Relaxed structures from a DFT study of a Si vacancy near the interface of SiO2 on Si0.75Ge0.25(001) strained to Si

They can include metastable forms and reference structures, such as a clean host or a free molecule. Learned potentials proposed many of the starting structures, and made any amorphous part.

A periodic cell (Ge20H6O69Si112, charge +1, net moment 1 μB), relaxed in r2SCAN:
207
Lattice="10.8886 0 0 0 10.8886 0 0.5327 0.1803 30.2467" pbc="T T T"
O 8.391 2.617 0.186
H 2.141 2.83 0.381
Si 3.668 9.471 0.517
Si 1.446 1.585 0.749
Si 6.56 6.582 0.679
Si 7.483 1.354 0.751
Si 9.384 3.795 0.806
Si 4.615 4.038 0.789
Si 5.264 8.156 1.835
Si 2.771 0.143 2.023
Si 2.923 5.252 1.95
Si 8.153 5.429 1.989
Si 10.505 8.774 1.967
Si 5.885 2.592 2.13
Si 8.619 10.578 2.071
Si 10.83 2.611 2.173
Si 9.556 6.934 3.204
Si 6.844 9.452 3.205
Si 1.448 4.019 3.313
Si 4.059 6.791 3.317
Si 1.369 9.629 3.341
Si 4.221 1.419 3.353
Si 6.972 4.096 3.52
Si 9.55 1.271 3.554
Ge 10.945 5.487 4.612
Si 2.848 2.757 4.738
Si 2.731 8.194 4.663
Si 8.186 8.162 4.679
Ge 5.532 10.839 4.686
Ge 5.464 5.457 4.761
Si 8.288 2.728 4.865
Ge 0.096 10.881 4.899
Si 9.658 4.108 6.145
Ge 1.42 6.835 6.11
Si 4.124 9.495 6.086
Ge 1.505 1.414 6.202
Ge 6.873 1.351 6.172
Si 4.128 4.093 6.173
Ge 6.893 6.832 6.162
Si 9.533 9.482 6.15
Si 5.496 2.737 7.531
Si 8.273 5.426 7.514
Si 2.788 5.463 7.529
Si 5.486 8.197 7.517
Si 10.917 8.162 7.515
Si 2.841 10.865 7.525
Si 10.992 2.773 7.557
Si 8.246 10.87 7.553
Si 4.147 1.381 8.881
Si 9.6 1.386 8.89
Si 1.474 4.089 8.915
Si 6.911 4.068 8.876
Si 4.143 6.837 8.893
Si 9.597 6.798 8.888
Si 1.435 9.509 8.857
Si 6.863 9.53 8.897
Si 8.242 8.162 10.226
Si 2.843 2.744 10.275
Si 8.261 2.746 10.283
Ge 5.527 5.435 10.261
Ge 10.958 5.421 10.281
Si 2.8 8.205 10.265
Ge 5.49 10.915 10.278
Ge 10.962 10.871 10.268
Si 9.561 9.483 11.63
Ge 1.491 1.372 11.674
Ge 6.863 1.419 11.705
Si 4.188 4.071 11.688
Si 9.613 4.066 11.7
Ge 1.476 6.804 11.678
Ge 6.926 6.824 11.69
Si 4.12 9.569 11.676
Si 10.998 2.72 13.043
Si 10.899 8.117 13.004
Si 5.515 8.238 12.99
Si 8.197 10.829 12.986
Si 2.88 5.44 13.06
Si 8.293 5.432 13.093
Si 2.819 10.908 13.13
Si 5.508 2.788 13.158
Si 9.574 1.292 14.259
Si 1.382 9.44 14.317
Si 1.521 4.061 14.393
Si 4.236 6.89 14.37
Si 6.846 9.529 14.422
Si 4.155 1.42 14.55
Si 6.945 4.137 14.509
Si 9.611 6.804 14.491
Si 10.868 10.759 15.599
Si 8.342 2.655 15.711
Si 2.775 8.166 15.693
Ge 11.058 5.411 15.806
Ge 5.744 5.751 15.841
Si 8.241 8.224 15.799
Si 3.004 2.986 15.92
Ge 5.548 10.921 15.902
O 1.047 0.889 16.316
Si 10.053 3.617 16.985
Si 4.181 4.609 17.073
Si 1.786 6.578 17.105
Si 3.926 9.616 17.093
Si 9.385 9.759 17.1
Si 7.264 1.166 17.162
O 2.308 2.644 17.423
Si 0.804 2.02 17.451
Ge 6.915 7.185 17.498
O 2.997 5.608 17.636
O 8.337 10.909 17.654
H 2.996 10.541 17.798
O 4.982 3.977 18.341
H 9.625 3.993 18.343
O 1.078 7.224 18.418
O 9.961 8.97 18.421
O 6.764 2.01 18.468
Si 5.316 8.569 18.606
O 0.364 1.255 18.804
Si 6.282 3.416 19.112
O 7.514 4.481 19.141
O 9.571 6.412 19.167
Si 10.607 7.67 19.157
Si 7.991 6.028 19.375
O 5.918 9.859 19.451
O 4.739 7.533 19.753
Si 10.937 1.229 20.381
O 5.808 3.153 20.62
O 9.333 1.144 20.675
O 11.024 8.117 20.654
O 4.66 0.804 21.026
O 0.661 2.572 21.014
O 7.755 6.327 20.97
Si 5.633 10.41 20.954
O 0.706 10.753 20.976
O 3.249 2.954 21.354
Si 4.558 7.669 21.362
Si 4.726 2.35 21.504
Si 10.931 9.415 21.61
O 7.041 10.871 21.577
O 3.048 7.229 21.732
Si 8.6 0.24 21.814
O 1.583 4.942 21.759
O 4.91 9.203 21.772
Si 1.772 3.32 21.906
O 9.355 9.698 21.881
O 5.529 6.686 22.19
Si 7.025 6.136 22.409
Si 2.384 6.053 22.617
O 7.001 4.589 22.909
O 5.287 2.506 23.02
O 0.795 9.122 23.002
O 8.777 1.002 23.221
O 1.521 2.807 23.42
O 3.547 5.224 23.393
O 7.701 7.026 23.591
O 1.484 6.712 23.78
Si 6.26 3.495 23.856
H 1.951 3.251 24.156
Si 0.7 8.055 24.204
O 10.077 7.624 24.468
Si 8.227 1.26 24.701
O 7.299 2.585 24.696
Si 4.009 5.139 24.926
Si 8.611 7.199 24.914
O 5.374 4.29 24.963
H 3.276 10.286 25.24
O 7.39 10.839 25.206
O 1.302 8.712 25.546
O 9.52 1.543 25.631
O 4.251 6.602 25.555
O 2.801 4.379 25.696
O 8.648 5.754 25.682
O 8.102 8.367 25.94
O 5.618 8.841 25.872
Si 2.456 9.606 26.246
Si 7.039 9.577 26.156
O 0.827 2.918 26.554
Si 4.683 7.741 26.605
Si 10.242 2.289 26.857
Si 2.115 3.77 27.019
Si 8.996 5.167 27.145
O 3.383 8.557 27.12
O 9.306 3.575 27.238
O 1.808 10.745 27.2
O 3.206 2.794 27.715
O 5.376 4.293 27.727
O 10.242 6.025 27.726
O 6.944 10.166 27.676
O 5.465 6.962 27.838
O 5.495 1.535 27.941
O 10.468 1.119 27.981
O 1.753 4.971 28.047
O 7.701 5.458 28.085
Si 4.706 2.905 28.271
Si 6.133 5.576 28.324
Si 0.839 0.188 28.451
Si 6.165 0.252 28.707
Si 0.523 5.712 28.803
O 11.353 9.627 29.098
O 1.031 7.068 29.509
O 5.006 10.304 29.484
O 1.601 1.028 29.589
O 7.245 0.843 29.747
H 7.736 7.387 29.745
O 4.731 3.172 29.865
O 10.797 4.661 29.866
O 6.031 5.524 30.06
Si 1.214 8.574 30.111
O 2.842 8.863 30.224

A periodic cell (Ge20H6O69Si112, charge -1, net moment 1 μB), relaxed in r2SCAN:
207
Lattice="10.8886 0 0 0 10.8886 0 0.5327 0.1803 30.2467" pbc="T T T"
O 2.868 8.213 0.129
O 8.347 2.746 0.283
Si 3.991 9.34 0.632
Si 1.286 1.195 0.709
Si 4.353 4.201 0.682
Si 9.06 9.066 0.662
Si 7.236 1.621 0.758
Si 7.422 7.329 0.751
Si 9.463 3.805 0.901
Si 1.673 7.358 0.889
Si 2.766 5.462 1.949
Si 8.382 5.561 2.028
Si 5.587 8.167 1.954
Si 2.797 10.823 1.989
Si 8.264 10.823 2.041
Si 5.647 2.788 2.063
Si 0.081 2.572 2.165
Si 1.42 9.084 2.964
Si 9.849 6.982 3.215
Si 4.187 1.353 3.288
Si 4.264 6.715 3.303
Si 1.479 4.044 3.359
Si 7.048 4.107 3.378
Si 6.872 9.506 3.402
Si 9.645 1.187 3.457
Si 2.857 8.09 4.596
Ge 0.148 10.538 4.583
Si 2.863 2.691 4.697
Si 8.346 2.671 4.745
Ge 10.945 5.428 4.692
Si 8.317 8.093 4.654
Ge 5.499 10.869 4.75
Ge 5.578 5.354 4.751
Ge 1.482 1.212 6.001
Ge 6.936 1.352 6.137
Si 4.191 4.005 6.138
Si 9.672 4.008 6.135
Ge 1.529 6.753 6.086
Ge 6.958 6.789 6.121
Si 4.134 9.444 6.082
Si 9.617 9.396 6.118
Si 11.015 2.607 7.455
Si 5.556 2.694 7.525
Si 2.863 5.381 7.507
Si 8.307 5.365 7.492
Si 5.526 8.132 7.478
Si 11.009 8.091 7.486
Si 2.83 10.807 7.478
Si 8.31 10.821 7.486
Si 4.175 1.317 8.827
Si 1.508 3.967 8.823
Si 9.656 6.732 8.844
Si 6.918 9.472 8.837
Si 9.636 1.311 8.869
Si 6.948 4.032 8.875
Si 4.192 6.777 8.876
Si 1.471 9.454 8.851
Si 2.88 2.679 10.234
Ge 11.007 5.325 10.216
Si 2.842 8.148 10.246
Si 8.293 8.107 10.182
Ge 5.525 10.849 10.223
Si 8.302 2.692 10.258
Ge 5.567 5.392 10.26
Ge 10.991 10.806 10.259
Ge 1.525 1.322 11.65
Ge 1.503 6.732 11.635
Si 9.588 9.425 11.613
Ge 6.883 1.365 11.666
Si 4.209 4.022 11.661
Si 9.652 4.016 11.673
Ge 6.969 6.789 11.669
Si 4.161 9.519 11.652
Si 11.036 2.678 13.022
Si 2.908 5.392 13.042
Si 10.932 8.058 12.978
Si 5.55 8.196 12.977
Si 8.218 10.778 12.96
Si 5.531 2.741 13.13
Si 8.331 5.393 13.069
Si 2.856 10.862 13.108
Si 9.598 1.252 14.225
Si 1.413 9.393 14.295
Si 1.547 4.027 14.385
Si 4.257 6.853 14.358
Si 6.868 9.495 14.412
Si 4.176 1.387 14.537
Si 6.965 4.104 14.478
Si 9.636 6.769 14.477
Si 10.886 10.72 15.566
Si 8.363 2.621 15.674
Si 2.799 8.13 15.697
Ge 11.088 5.391 15.795
Ge 5.764 5.715 15.835
Si 8.257 8.186 15.791
Si 3.021 2.951 15.921
Ge 5.574 10.895 15.894
O 1.05 0.85 16.309
Si 10.06 3.602 16.949
Si 7.293 1.149 17.145
Si 4.201 4.578 17.073
Si 1.803 6.55 17.122
Si 3.952 9.592 17.091
Si 9.402 9.732 17.071
Si 0.795 1.999 17.423
O 2.308 2.605 17.421
Ge 6.925 7.169 17.509
O 3.017 5.577 17.649
O 8.363 10.886 17.64
H 3.016 10.52 17.785
O 5.012 3.958 18.346
H 9.62 3.971 18.308
O 1.09 7.186 18.447
O 9.987 8.951 18.396
O 6.812 2.007 18.454
Si 5.342 8.577 18.627
O 11.194 1.256 18.774
Si 6.317 3.403 19.112
O 7.539 4.478 19.172
O 9.576 6.419 19.223
Si 10.621 7.671 19.17
Si 7.993 6.034 19.41
O 5.938 9.877 19.47
O 4.771 7.556 19.794
Si 10.914 1.284 20.358
O 5.841 3.127 20.618
O 9.324 1.233 20.722
O 11.018 8.175 20.657
O 0.669 2.641 20.926
O 4.636 0.824 21.018
O 7.731 6.336 21.004
Si 5.641 10.451 20.963
O 0.691 10.816 20.958
O 3.249 3.012 21.258
Si 4.567 7.715 21.398
Si 4.705 2.376 21.48
O 1.585 5.015 21.64
Si 10.92 9.483 21.605
O 7.034 10.954 21.591
O 3.038 7.315 21.74
Si 1.777 3.397 21.817
O 4.933 9.247 21.796
Si 8.591 0.324 21.862
O 9.347 9.778 21.886
O 5.524 6.739 22.25
Si 7.011 6.146 22.453
Si 2.315 6.126 22.565
O 6.939 4.589 22.903
O 5.189 2.554 23.016
O 0.792 9.215 22.994
O 8.753 1.07 23.281
O 1.52 2.891 23.329
O 3.447 5.3 23.373
O 1.306 6.745 23.656
O 7.721 6.966 23.658
Si 6.155 3.541 23.87
H 1.905 3.348 24.084
Si 0.655 8.128 24.179
O 10.003 7.849 24.485
Si 8.127 1.313 24.749
O 7.178 2.623 24.71
O 5.268 4.385 24.931
Si 3.898 5.236 24.918
Si 8.597 7.282 24.988
O 7.265 10.872 25.143
O 4.117 6.719 25.503
O 1.369 8.681 25.495
O 2.675 4.47 25.654
O 9.357 1.625 25.754
O 8.815 5.921 25.849
O 7.946 8.432 25.932
O 5.445 8.958 25.982
H 2.778 10.695 26.095
Si 6.905 9.656 26.166
O 0.703 2.997 26.53
Si 4.546 7.775 26.659
Si 2.112 9.518 26.664
Si 10.133 2.395 26.952
Si 1.993 3.858 26.99
O 3.23 8.492 27.275
O 9.278 3.719 27.352
Si 8.974 5.317 27.353
O 3.061 2.83 27.623
O 6.945 10.333 27.634
O 5.301 4.231 27.697
O 5.356 6.923 27.778
O 1.029 10.007 27.759
O 5.255 1.512 28.002
O 1.679 5.095 27.996
O 10.352 1.274 28.104
O 7.564 5.509 28.099
O 10.16 6.153 28.111
Si 4.525 2.927 28.296
Si 5.985 5.548 28.379
Si 6.135 0.336 28.72
Si 10.953 10.806 28.793
Si 0.571 5.736 29.017
O 9.797 9.795 29.328
O 5.173 10.216 29.536
O 7.205 1.099 29.642
H 7.625 7.302 29.572
H 2.382 2.253 29.929
O 4.365 3.221 29.877
O 10.963 4.506 29.927
O 1.201 6.958 29.905
O 5.705 5.462 29.976
O 0.878 0.307 30.125

A periodic cell (Ge20H6O69Si112, charge +2), relaxed in r2SCAN:
207
Lattice="10.8886 0 0 0 10.8886 0 0.5327 0.1803 30.2467" pbc="T T T"
O 8.411 2.61 0.193
H 2.149 2.829 0.372
Si 3.672 9.468 0.505
Si 7.479 1.361 0.743
Si 1.451 1.587 0.739
Si 6.564 6.573 0.664
Si 9.404 3.788 0.801
Si 4.566 4.073 0.786
Si 2.838 5.329 1.819
Si 5.265 8.138 1.838
Si 2.776 0.138 2.021
Si 8.159 5.422 1.986
Si 10.506 8.769 1.954
Si 5.869 2.609 2.107
Si 8.623 10.575 2.068
Si 10.857 2.614 2.187
Si 9.56 6.923 3.198
Si 6.85 9.434 3.193
Si 4.23 1.416 3.338
Si 1.506 4.04 3.268
Si 4.04 6.736 3.269
Si 1.38 9.62 3.332
Si 9.569 1.264 3.545
Si 6.978 4.083 3.507
Ge 10.961 5.467 4.592
Si 2.748 8.171 4.643
Si 2.865 2.75 4.735
Ge 5.472 5.45 4.75
Si 8.196 8.153 4.679
Ge 5.544 10.822 4.674
Si 8.299 2.711 4.861
Ge 0.115 10.867 4.898
Si 9.664 4.106 6.127
Ge 1.42 6.829 6.09
Ge 6.888 6.826 6.148
Si 4.125 9.488 6.064
Si 9.537 9.481 6.139
Ge 6.872 1.343 6.157
Ge 1.51 1.419 6.186
Si 4.138 4.093 6.161
Si 5.507 2.727 7.535
Si 8.281 5.422 7.511
Si 2.789 5.46 7.523
Si 5.49 8.197 7.517
Si 10.924 8.157 7.514
Si 2.849 10.852 7.523
Si 10.99 2.764 7.559
Si 8.25 10.863 7.553
Si 1.434 9.51 8.848
Si 4.144 1.379 8.871
Si 9.595 1.385 8.884
Si 1.474 4.088 8.906
Si 6.915 4.07 8.866
Si 4.139 6.838 8.882
Si 9.596 6.8 8.88
Si 6.862 9.53 8.891
Si 8.243 8.16 10.236
Si 2.843 2.741 10.282
Si 8.261 2.742 10.296
Ge 5.53 5.437 10.265
Ge 10.961 5.419 10.286
Si 2.801 8.202 10.276
Ge 5.492 10.911 10.289
Ge 10.962 10.869 10.276
Si 9.558 9.486 11.632
Ge 1.488 1.373 11.673
Ge 6.855 1.424 11.707
Si 4.189 4.073 11.685
Si 9.611 4.07 11.7
Ge 1.47 6.804 11.679
Ge 6.923 6.825 11.691
Si 4.114 9.57 11.678
Si 10.896 8.118 13.019
Si 5.514 8.238 13.009
Si 8.193 10.828 13.001
Si 10.997 2.719 13.06
Si 2.878 5.438 13.072
Si 8.292 5.432 13.109
Si 2.816 10.909 13.144
Si 5.505 2.793 13.176
Si 9.565 1.298 14.267
Si 1.379 9.443 14.324
Si 1.518 4.063 14.402
Si 4.229 6.889 14.379
Si 6.844 9.532 14.436
Si 6.942 4.141 14.522
Si 9.607 6.807 14.502
Si 4.15 1.422 14.557
Si 10.863 10.763 15.613
Si 8.342 2.658 15.733
Si 2.772 8.169 15.708
Ge 11.056 5.411 15.825
Si 8.239 8.227 15.82
Si 3.003 2.99 15.94
Ge 5.743 5.76 15.86
Ge 5.544 10.925 15.919
O 1.041 0.908 16.303
Si 10.052 3.62 17.007
Si 4.181 4.614 17.094
Si 1.783 6.583 17.126
Si 3.923 9.617 17.105
Si 9.385 9.763 17.124
Si 7.26 1.169 17.183
O 2.307 2.642 17.434
Si 0.803 2.016 17.467
Ge 6.916 7.188 17.518
O 2.994 5.612 17.646
O 8.331 10.91 17.664
H 2.987 10.544 17.799
O 4.985 3.981 18.353
H 9.626 3.997 18.364
O 1.076 7.233 18.43
O 9.961 8.973 18.436
O 6.759 2.014 18.48
Si 5.311 8.573 18.626
O 0.36 1.23 18.8
Si 6.282 3.42 19.133
O 7.515 4.484 19.142
O 9.571 6.414 19.169
Si 10.607 7.674 19.18
Si 7.996 6.026 19.395
O 5.908 9.868 19.453
O 4.736 7.531 19.76
Si 10.943 1.221 20.387
O 5.81 3.158 20.636
O 9.34 1.137 20.676
O 11.022 8.117 20.672
O 4.668 0.808 21.039
O 0.674 2.573 20.989
O 7.759 6.328 20.981
Si 5.635 10.411 20.967
O 0.716 10.749 20.983
O 3.254 2.955 21.362
Si 4.556 7.666 21.374
Si 4.729 2.352 21.525
Si 10.941 9.417 21.633
O 7.052 10.86 21.573
O 3.046 7.226 21.736
Si 8.606 0.243 21.824
O 1.583 4.941 21.757
O 4.911 9.2 21.775
Si 1.772 3.319 21.904
O 9.367 9.705 21.905
O 5.531 6.681 22.191
Si 7.026 6.135 22.423
Si 2.384 6.047 22.623
O 7.009 4.586 22.914
O 5.292 2.507 23.037
O 0.812 9.121 23.017
O 8.77 1.023 23.219
O 1.504 2.796 23.41
O 3.55 5.22 23.393
O 7.7 7.03 23.599
O 1.483 6.704 23.785
Si 6.267 3.498 23.872
H 1.932 3.229 24.154
Si 0.706 8.048 24.216
O 10.079 7.624 24.466
Si 8.227 1.263 24.706
O 7.301 2.589 24.716
Si 4.009 5.139 24.929
Si 8.615 7.199 24.92
O 5.383 4.304 24.97
H 3.269 10.285 25.234
O 7.393 10.836 25.199
O 9.525 1.534 25.634
O 4.236 6.605 25.558
O 1.306 8.698 25.561
O 2.807 4.365 25.692
O 8.652 5.752 25.682
O 8.109 8.367 25.946
O 5.623 8.836 25.862
Si 7.042 9.574 26.149
Si 2.46 9.605 26.247
O 0.829 2.912 26.553
Si 4.685 7.743 26.601
Si 10.245 2.285 26.856
Si 2.119 3.762 27.016
Si 8.996 5.161 27.144
O 3.395 8.568 27.126
O 9.307 3.57 27.24
O 1.808 10.744 27.201
O 3.205 2.787 27.723
O 5.369 4.296 27.729
O 10.241 6.017 27.731
O 6.943 10.166 27.67
O 5.473 6.966 27.833
O 5.499 1.539 27.947
O 10.469 1.121 27.989
O 1.757 4.967 28.039
O 7.702 5.451 28.086
Si 4.705 2.906 28.275
Si 6.133 5.577 28.317
Si 0.837 0.185 28.448
Si 6.172 0.253 28.7
Si 0.531 5.708 28.795
O 11.349 9.627 29.101
O 1.031 7.07 29.495
O 5.018 10.306 29.489
O 1.603 1.017 29.594
O 7.258 0.837 29.742
H 7.759 7.384 29.745
O 4.738 3.174 29.871
O 10.815 4.659 29.872
O 6.038 5.532 30.058
Si 1.219 8.569 30.096
O 2.844 8.872 30.218

A periodic cell (Ge20H6O69Si112), relaxed in r2SCAN:
207
Lattice="10.8886 0 0 0 10.8886 0 0.5327 0.1803 30.2467" pbc="T T T"
O 2.843 8.244 0.123
O 8.353 2.692 0.242
Si 4.394 4.164 0.649
Si 3.968 9.373 0.606
Si 1.286 1.29 0.71
Si 7.264 1.559 0.739
Si 7.278 7.301 0.71
Si 1.695 7.309 0.838
Si 9.428 3.785 0.866
Si 9.01 8.92 0.9
Si 2.833 0.038 1.944
Si 2.81 5.454 1.914
Si 8.232 5.51 1.919
Si 5.671 2.758 2.04
Si 5.533 8.219 1.969
Si 8.287 10.831 2.103
Si 0.049 2.616 2.179
Si 9.619 7.054 3.011
Si 1.522 9.249 2.993
Si 4.182 1.418 3.299
Si 1.463 4.11 3.319
Si 4.242 6.748 3.303
Si 7.008 4.101 3.38
Si 6.806 9.58 3.412
Si 9.651 1.23 3.496
Ge 10.942 5.599 4.555
Si 2.888 8.17 4.607
Si 8.263 8.18 4.626
Ge 0.175 10.602 4.611
Si 2.838 2.765 4.685
Ge 5.561 5.389 4.74
Ge 5.475 0.065 4.773
Si 8.345 2.725 4.753
Ge 1.49 1.285 6.011
Ge 6.933 1.415 6.15
Si 4.172 4.056 6.135
Si 9.677 4.134 6.058
Ge 1.508 6.844 6.05
Ge 6.953 6.822 6.102
Si 9.612 9.444 6.097
Si 4.149 9.507 6.104
Si 11.01 2.711 7.413
Si 5.541 2.75 7.527
Si 2.836 5.444 7.477
Si 8.309 5.421 7.477
Si 10.991 8.146 7.48
Si 5.542 8.185 7.475
Si 2.826 10.865 7.486
Si 8.306 10.87 7.475
Si 4.173 1.367 8.833
Si 9.632 1.386 8.832
Si 1.503 4.031 8.813
Si 9.65 6.781 8.841
Si 1.459 9.509 8.843
Si 6.925 9.522 8.839
Si 6.944 4.084 8.862
Si 4.183 6.828 8.852
Si 2.871 2.732 10.226
Si 8.293 2.737 10.244
Ge 5.556 5.441 10.244
Ge 10.999 5.373 10.214
Si 2.835 8.195 10.231
Si 8.292 8.153 10.183
Ge 5.523 10.892 10.222
Ge 10.98 10.873 10.238
Ge 1.519 1.368 11.641
Ge 1.503 6.776 11.628
Si 9.588 9.478 11.603
Si 4.156 9.557 11.644
Ge 6.883 1.405 11.662
Si 4.207 4.065 11.653
Si 9.645 4.054 11.664
Ge 6.96 6.83 11.66
Si 11.026 2.713 13.017
Si 2.903 5.429 13.037
Si 10.93 8.102 12.968
Si 5.541 8.231 12.972
Si 8.213 10.816 12.958
Si 5.525 2.776 13.124
Si 8.321 5.426 13.058
Si 2.848 10.899 13.098
Si 9.594 1.284 14.226
Si 1.412 9.428 14.292
Si 1.543 4.056 14.376
Si 4.254 6.884 14.355
Si 6.864 9.522 14.407
Si 4.17 1.415 14.532
Si 6.961 4.133 14.472
Si 9.631 6.801 14.463
Si 10.88 10.745 15.567
Si 8.356 2.648 15.675
Si 2.796 8.161 15.693
Ge 11.079 5.415 15.783
Ge 5.756 5.736 15.828
Si 8.249 8.206 15.787
Si 3.009 2.973 15.917
Ge 5.565 10.915 15.888
O 1.043 0.873 16.31
Si 10.057 3.625 16.948
Si 7.283 1.165 17.139
Si 4.191 4.598 17.066
Si 1.794 6.574 17.109
Si 3.954 9.608 17.1
Si 9.395 9.747 17.072
Si 0.787 2.014 17.433
O 2.297 2.629 17.417
Ge 6.925 7.172 17.505
O 3.01 5.603 17.633
O 8.356 10.906 17.629
H 3.019 10.539 17.792
O 5 3.976 18.337
H 9.619 4.007 18.303
O 6.787 2.011 18.447
O 1.078 7.204 18.431
O 9.973 8.962 18.396
Si 5.344 8.572 18.631
O 11.187 1.26 18.779
Si 6.296 3.406 19.109
O 7.528 4.471 19.158
O 9.568 6.425 19.216
Si 10.611 7.679 19.166
Si 7.99 6.021 19.409
O 5.955 9.861 19.476
O 4.775 7.543 19.791
Si 10.904 1.274 20.365
O 5.812 3.128 20.611
O 9.314 1.217 20.732
O 11.018 8.169 20.654
O 0.652 2.633 20.931
O 4.632 0.802 20.997
O 7.735 6.293 21.008
Si 5.644 10.434 20.967
O 0.681 10.806 20.97
O 3.234 2.982 21.281
Si 4.576 7.692 21.399
Si 4.694 2.35 21.475
Si 10.912 9.468 21.612
O 7.026 10.948 21.61
O 1.578 4.998 21.654
O 3.051 7.285 21.747
Si 1.761 3.378 21.83
O 4.939 9.226 21.798
Si 8.587 0.303 21.87
O 9.335 9.753 21.882
O 5.532 6.711 22.249
Si 7.009 6.099 22.454
Si 2.325 6.1 22.575
O 6.924 4.546 22.922
O 5.198 2.496 23.009
O 0.768 9.188 23.009
O 8.768 1.028 23.301
O 1.487 2.873 23.34
O 3.446 5.253 23.381
O 1.341 6.732 23.683
O 7.735 6.909 23.658
Si 6.151 3.479 23.876
H 1.893 3.317 24.091
Si 0.66 8.103 24.196
O 10.02 7.779 24.522
O 7.177 2.562 24.724
Si 8.127 1.251 24.763
O 5.244 4.296 24.944
Si 3.877 5.15 24.926
Si 8.608 7.201 24.99
O 7.267 10.8 25.142
O 4.097 6.623 25.54
O 1.362 8.68 25.514
O 2.64 4.369 25.645
O 9.341 1.536 25.802
O 8.812 5.822 25.838
O 7.942 8.342 25.941
O 5.439 8.893 25.967
Si 6.909 9.575 26.149
H 2.767 10.668 26.211
O 0.721 2.828 26.646
Si 4.55 7.709 26.653
Si 2.112 9.457 26.715
Si 10.122 2.259 27.022
Si 2.009 3.743 27.002
Si 9.004 5.228 27.339
O 3.238 8.416 27.289
O 9.303 3.625 27.395
O 3.127 2.753 27.61
O 6.966 10.239 27.632
O 5.353 4.197 27.684
O 5.401 6.885 27.77
O 1.036 9.884 27.854
O 5.351 1.488 27.974
O 1.716 4.988 28.013
O 7.62 5.464 28.13
O 10.205 6.084 28.057
O 10.274 1.087 28.164
Si 4.589 2.884 28.268
Si 6.032 5.514 28.361
Si 6.168 0.275 28.69
Si 10.989 10.689 28.901
Si 0.598 5.676 28.981
H 7.502 7.439 29.511
O 5.152 10.199 29.498
O 10.01 9.575 29.615
O 7.243 0.98 29.658
H 2.334 2.389 29.938
O 4.423 3.17 29.856
O 10.958 4.49 29.932
O 1.226 6.912 29.864
O 5.739 5.435 29.962
O 0.938 0.342 30.158
